Relaxed structures: R-3m Bi(01-12) on P4/mmm Ba2Nb5O9(001)

4 cells of Bi(01-12) on 5 of Ba2Nb5O9(001), with [01-1-1] along [120]; the film is strained by +3.0% and −2.8% in the plane and +0.4% along its normal. The learned potential PET-MAD placed the film on the substrate, for up to three pairs of terminations. DFT then relaxed up to 6 Å on each side of the interface, with the rest of the substrate held and the rest of the film rigid, and the same atoms of each slab alone.

The interface (Ba10Bi32Nb25O45), relaxed in r2SCAN+rVV10:
112
Lattice="4.1681 8.3361 0 -8.3361 4.1681 0 0 0 38.4" pbc="T T F"
O -4.167 2.089 7.638
O 0.001 2.089 7.638
O -6.254 4.17 7.635
O -2.086 4.17 7.635
O 2.082 4.17 7.635
O -4.167 6.257 7.638
O 0.001 6.257 7.638
O -2.086 8.338 7.635
O 2.082 8.338 7.635
O -4.167 10.425 7.638
Nb -2.077 2.091 7.753
Nb -6.245 6.259 7.753
Nb -2.078 6.259 7.753
Nb 2.091 6.259 7.753
Nb -2.078 10.427 7.753
Nb -4.167 2.083 9.692
Nb 0.001 2.083 9.692
Nb -6.249 4.161 9.693
Nb -2.081 4.161 9.693
Nb -4.167 6.251 9.692
Nb 0.001 6.251 9.692
Nb -6.249 8.329 9.693
Nb -2.081 8.329 9.693
Nb 2.087 8.329 9.693
Nb -4.167 10.419 9.692
O -8.334 4.167 9.799
O -4.166 4.167 9.799
O 0.002 4.167 9.799
O -4.166 8.335 9.799
O 0.002 8.335 9.799
Nb -2.082 2.085 11.751
Nb -6.25 6.253 11.751
Nb -2.082 6.253 11.751
Nb 2.086 6.253 11.751
Nb -2.082 10.421 11.751
O -4.168 2.084 11.863
O 0 2.084 11.863
O -6.252 4.168 11.863
O -2.084 4.168 11.863
O 2.084 4.168 11.863
O -4.168 6.252 11.863
O 0 6.252 11.863
O -2.084 8.336 11.863
O 2.084 8.336 11.863
O -4.168 10.42 11.863
Ba 0.001 -0.001 13.805
Ba -4.164 4.165 13.802
Ba 0.001 4.167 13.806
Ba -4.166 8.334 13.811
Ba 0.003 8.338 13.802
O -2.081 2.085 13.867
O -6.254 6.254 13.871
O -2.08 6.253 13.87
O 2.085 6.257 13.87
O -2.081 10.423 13.869
O -4.165 2.083 15.85
O -2.077 4.167 15.85
Nb -2.074 2.079 15.88
O 0.001 2.083 15.859
O -6.254 4.17 15.867
O 2.086 4.172 15.857
Nb 2.087 6.243 15.882
Nb -6.249 6.251 15.882
O -4.168 6.251 15.856
Nb -2.079 6.253 15.881
O 0.003 6.252 15.868
O -2.085 8.334 15.858
O 2.09 8.338 15.856
O -4.164 10.414 15.854
Nb -2.091 10.42 15.881
O -2.093 2.095 17.769
Ba -4.133 4.177 17.849
O -2.099 6.236 17.771
O -6.26 6.278 17.773
O 2.111 6.27 17.772
O -2.071 10.409 17.77
Ba 0.02 4.143 17.914
Ba -0.02 8.356 17.855
Ba -4.18 12.474 17.913
Ba -4.17 8.326 17.959
Bi -0.139 1.548 21.221
Bi 1.916 5.555 21.177
Bi -5.443 6.35 21.213
Bi -2.145 7.731 21.178
Bi -3.419 10.541 21.215
Bi -4.391 3.418 21.314
Bi -1.441 4.329 21.278
Bi 0.881 8.466 21.323
Bi 1.789 5.304 24.231
Bi -0.227 1.215 24.291
Bi -1.225 4.579 24.334
Bi -5.311 6.632 24.27
Bi -2.326 7.481 24.257
Bi -3.329 10.816 24.311
Bi -4.473 3.221 24.36
Bi 0.94 8.716 24.38
Bi -0.144 1.441 27.671
Bi -4.312 3.525 27.671
Bi -1.327 4.285 27.703
Bi 1.94 5.609 27.671
Bi -5.495 6.369 27.703
Bi -2.228 7.694 27.671
Bi 0.757 8.453 27.703
Bi -3.411 10.537 27.703
Bi -0.266 1.207 30.715
Bi -4.434 3.291 30.715
Bi 1.818 5.375 30.715
Bi -2.35 7.459 30.715
Bi -1.154 4.643 30.774
Bi -5.322 6.727 30.774
Bi 0.93 8.811 30.774
Bi -3.238 10.895 30.774

The strained slab of R-3m Bi(01-12) alone (Bi32), relaxed in r2SCAN+rVV10:
32
Lattice="4.1681 8.3361 0 -8.3361 4.1681 0 0 0 23.04" pbc="T T F"
Bi -0.08 1.528 6.741
Bi -4.248 3.612 6.742
Bi 2.004 5.696 6.742
Bi -2.164 7.78 6.741
Bi -1.279 4.34 6.862
Bi -5.446 6.424 6.862
Bi 0.806 8.508 6.862
Bi -3.363 10.592 6.862
Bi -0.214 1.248 9.797
Bi -4.382 3.332 9.798
Bi 1.87 5.416 9.798
Bi -2.298 7.5 9.797
Bi -1.116 4.654 9.916
Bi -5.284 6.738 9.916
Bi 0.968 8.822 9.916
Bi -3.2 10.906 9.916
Bi 0.024 1.685 13.235
Bi -4.144 3.768 13.235
Bi 2.108 5.853 13.235
Bi -2.06 7.937 13.235
Bi -1.16 4.528 13.267
Bi -5.328 6.612 13.267
Bi 0.924 8.696 13.267
Bi -3.244 10.78 13.267
Bi -0.098 1.45 16.278
Bi -4.266 3.534 16.278
Bi -0.986 4.886 16.338
Bi 1.986 5.618 16.278
Bi -5.154 6.97 16.338
Bi -2.182 7.702 16.278
Bi 1.098 9.054 16.338
Bi -3.071 11.138 16.338

The interface (Ba10Bi32Nb25O45), relaxed in r2SCAN+rVV10:
112
Lattice="4.1681 8.3361 0 -8.3361 4.1681 0 0 0 36" pbc="T T F"
O -2.09 2.077 6.578
O -6.258 6.245 6.578
O -2.09 6.245 6.578
O 2.078 6.245 6.578
O -2.09 10.414 6.578
Ba -8.329 4.166 6.709
Ba -4.161 4.166 6.709
Ba 0.007 4.166 6.709
Ba -4.161 8.334 6.709
Ba 0.007 8.334 6.709
O -0.001 2.082 8.539
O -6.25 4.165 8.539
O -2.082 4.165 8.539
O -4.169 6.25 8.539
O -0.001 6.25 8.539
O -6.25 8.332 8.539
O -2.082 8.332 8.539
O 2.086 8.332 8.539
O -4.169 10.418 8.539
O -0.001 10.418 8.539
Nb -2.084 2.082 8.555
Nb -6.252 6.25 8.555
Nb -2.084 6.25 8.555
Nb 2.084 6.25 8.555
Nb -2.084 10.418 8.555
O -2.086 2.081 10.529
O -6.254 6.249 10.529
O -2.086 6.249 10.529
O 2.082 6.249 10.529
O -2.086 10.417 10.529
Ba -8.335 4.167 10.678
Ba -4.167 4.167 10.678
Ba 0.001 4.167 10.678
Ba -4.167 8.335 10.678
Ba 0.001 8.335 10.678
O -4.171 2.087 12.547
O -2.087 8.338 12.549
O 2.083 8.337 12.549
O -0.003 2.087 12.554
O -6.256 4.17 12.554
O -2.084 4.17 12.557
O 2.08 4.169 12.555
O -4.171 6.255 12.552
O -0.004 6.253 12.55
O -4.171 10.422 12.556
Nb -2.086 2.087 12.68
Nb -6.255 6.252 12.682
Nb -2.089 6.254 12.681
Nb 2.081 6.252 12.681
Nb -2.088 10.422 12.681
O -0.004 0.004 14.63
O -4.172 4.172 14.629
O -0.004 4.171 14.632
O -4.172 8.34 14.63
O -0.004 8.339 14.622
Nb -4.169 2.088 14.691
Nb 0.006 2.089 14.707
Nb -6.258 4.184 14.705
Nb -2.087 4.17 14.703
Nb 2.081 4.164 14.709
Nb -4.182 6.255 14.704
Nb -0.003 6.255 14.697
Nb -2.087 8.339 14.694
Nb 2.079 8.336 14.694
Nb -4.173 10.422 14.702
Nb -2.119 2.098 16.731
O -0.015 2.077 16.741
O -6.246 4.176 16.744
O 2.072 4.185 16.744
Nb -2.073 6.247 16.739
Nb -6.26 6.263 16.731
O -4.173 6.268 16.737
O 0.013 6.263 16.734
Nb 2.084 6.283 16.732
O -2.089 8.321 16.731
O 2.072 8.359 16.727
Nb -2.103 10.408 16.735
O -0.024 10.426 16.726
O -2.095 4.17 16.755
O -4.175 10.427 16.753
Bi -3.029 1.808 19.715
Bi 0.211 3.245 19.706
Bi -4.01 5.204 19.725
Bi -1.059 6.068 19.742
Bi 2.246 7.277 19.727
Bi -1.88 9.501 19.682
Bi -7.302 3.965 19.776
Bi -5.109 8.068 19.782
Bi -2.902 2.132 22.805
Bi 0.063 2.972 22.763
Bi -7.17 4.256 22.829
Bi -4.149 4.953 22.781
Bi 2.102 7.026 22.805
Bi -0.916 6.342 22.889
Bi -4.981 8.368 22.858
Bi -2.021 9.211 22.854
Bi -3.123 1.886 26.201
Bi 0.145 3.211 26.169
Bi -7.291 3.97 26.201
Bi -4.023 5.295 26.169
Bi -1.039 6.054 26.201
Bi 2.229 7.379 26.169
Bi -5.207 8.139 26.201
Bi -1.939 9.463 26.169
Bi 0.023 2.976 29.212
Bi -4.145 5.06 29.212
Bi 2.107 7.144 29.212
Bi -2.061 9.228 29.212
Bi -2.949 2.244 29.272
Bi -7.117 4.328 29.272
Bi -0.865 6.412 29.272
Bi -5.034 8.496 29.272
